Relaxed point defects in TiCr2 (Fd-3m)

Each is one defect in a periodic cell, named by the atoms that it adds and removes. Nearby atoms may have rearranged, and its site needn't be the most stable one. Unless it was free, the lattice is the bulk crystal's, which may come from another functional.

As in place of one Ti atom (AsCr32Ti15), relaxed in r2SCAN:
48
Lattice="-6.8229 6.8229 0 0 -6.8229 -6.8229 -6.8229 0 6.8229" pbc="T T T"
Cr -1.699 -5.123 -6.812
Cr -5.121 -1.701 -6.812
Cr -1.699 -6.811 -5.124
Cr -3.406 -5.11 -5.111
Cr -5.108 -3.408 -5.111
Cr -6.809 -1.701 -5.124
Ti -0.842 -4.267 -4.268
Ti -4.264 -0.845 -4.268
Cr -5.108 -5.11 -3.409
Cr -3.405 -3.408 -3.409
Cr -8.516 -1.696 -3.417
Cr -6.809 0.012 -3.411
Cr -5.121 1.7 -3.411
Ti -5.967 -2.556 -2.557
Ti -9.376 0.854 -2.557
Cr -5.121 -6.811 -1.702
Cr -6.809 -5.123 -1.702
Cr -8.516 -3.415 -1.697
Cr -10.236 -1.696 -1.697
Cr -3.405 -1.703 -1.704
Cr -5.108 -0.001 -1.705
Cr -6.822 1.713 -1.705
Cr -8.524 3.415 -1.704
Ti -7.674 -0.854 -0.855
Ti -4.256 2.565 -0.855
Ti -4.264 -4.267 -0.846
Ti -0.842 -0.844 -0.845
Cr -6.809 -3.41 0.011
Cr -5.108 -1.704 -0.002
Cr -10.231 0.012 0.011
Cr -3.406 -0.001 -0.002
Cr -8.524 1.713 -0.002
Cr -6.822 3.415 -0.002
Ti -9.376 -2.556 0.853
As -12.788 0.856 0.855
Ti -5.965 0.856 0.855
Ti -9.376 4.267 0.857
Cr -5.121 -3.41 1.699
Cr -6.822 -1.704 1.712
Cr -8.524 -0.001 1.712
Cr -10.231 1.7 1.699
Ti -4.255 -0.854 2.564
Ti -7.674 2.565 2.564
Cr -8.524 -1.703 3.414
Cr -6.822 -0.001 3.414
Cr -10.236 3.408 3.407
Ti -9.376 0.858 4.266
Ti -12.786 4.267 4.266
